Relaxed structures from a DFT study of the gas-phase abstraction Ru(dmbd)(CO)3 + CH3 → Ru(CH3C(CH2)C(CH2)CH2)(CO)3 + CH4; dmbd: 2,3-dimethylbutadiene

They can include metastable forms and fragments. Learned potentials proposed many of the starting structures.

A free molecule (9 C, 10 H, 3 O and 1 Ru atoms, singlet), relaxed in ωB97X-D3(BJ):
23
pbc="F F F"
Ru 0.938 0.326 -0.732
C 0.038 1.719 0.663
H 0.692 1.861 1.528
H -0.415 2.649 0.304
C -0.793 0.539 0.581
C -2.237 0.624 0.152
H -2.551 -0.233 -0.46
H -2.887 0.664 1.042
H -2.411 1.543 -0.426
C -0.141 -0.7 0.865
C 1.264 -0.607 1.196
H 1.801 -1.558 1.27
H 1.599 0.138 1.923
C -0.836 -2.034 0.759
H -1.583 -2.062 -0.045
H -0.104 -2.834 0.578
H -1.348 -2.262 1.709
C 0.098 1.149 -2.255
O -0.429 1.657 -3.133
C 1.378 -1.279 -1.697
O 1.633 -2.255 -2.235
C 2.643 1.209 -0.806
O 3.649 1.747 -0.782

A free molecule (9 C, 9 H, 3 O and 1 Ru atoms, doublet), relaxed in ωB97X-D3(BJ):
22
pbc="F F F"
Ru 0.452 0.6 0.876
C -1.991 0.372 -1.293
H -2.625 -0.511 -1.202
H -2.465 1.327 -1.535
C -0.583 0.315 -1.082
C 0.261 1.51 -1.062
H -0.275 2.459 -1.175
H 1.198 1.486 -1.626
C 0.101 -0.899 -0.697
C 1.51 -0.783 -0.442
H 2.002 -1.67 -0.032
H 2.142 -0.202 -1.119
C -0.628 -2.203 -0.5
H -1.615 -2.069 -0.035
H -0.773 -2.699 -1.475
H -0.037 -2.881 0.132
C 2.05 1.52 1.378
O 3.029 2.057 1.616
C -0.823 1.811 1.661
O -1.572 2.556 2.097
C 0.348 -0.66 2.338
O 0.295 -1.433 3.178

The reactants' complex (10 C, 13 H, 3 O and 1 Ru atoms, doublet), relaxed in ωB97X-D3(BJ):
27
pbc="F F F"
Ru 1.243 0.595 -0.374
C 0.333 2.076 0.92
H 0.996 2.3 1.76
H -0.147 2.965 0.497
C -0.474 0.876 0.946
C -1.924 0.89 0.532
H -2.214 -0.013 -0.021
H -2.564 0.968 1.427
H -2.132 1.765 -0.1
C 0.21 -0.323 1.316
C 1.617 -0.174 1.617
H 2.176 -1.105 1.757
H 1.946 0.633 2.277
C -0.461 -1.673 1.325
H -1.192 -1.786 0.513
H 0.287 -2.473 1.229
H -0.985 -1.822 2.284
C 0.354 1.267 -1.939
O -0.21 1.681 -2.845
C 1.692 -1.074 -1.214
O 1.946 -2.089 -1.676
C 2.928 1.503 -0.549
O 3.924 2.06 -0.586
C -1.833 -1.754 -2.255
H -2.766 -2.203 -1.909
H -0.91 -2.337 -2.241
H -1.839 -0.753 -2.691
